Relaxed structures from a DFT study of gaseous CdH2; name: cadmium dihydride

They can include metastable forms and fragments. An ion may have rearranged or come apart. Learned potentials proposed many of the starting structures.

The neutral form of CdH2 (1 Cd and 2 H atoms, singlet), relaxed in ωB97X-D3(BJ):
3
pbc="F F F"
Cd 0 0 0
H 1.562 -0.18 0.581
H -1.563 0.18 -0.58

The cation of CdH2 (1 Cd and 2 H atoms, charge +1, doublet), relaxed in ωB97X-D3(BJ):
3
pbc="F F F"
Cd -0.446 0.112 0.25
H 0.808 -0.688 1.197
H -0.362 0.576 -1.447

The anion of CdH2 (1 Cd and 2 H atoms, charge -1, doublet), relaxed in ωB97X-D3(BJ):
3
pbc="F F F"
Cd 0.143 -0.042 -0.406
H 1.46 -0.163 0.761
H -1.603 0.205 -0.355
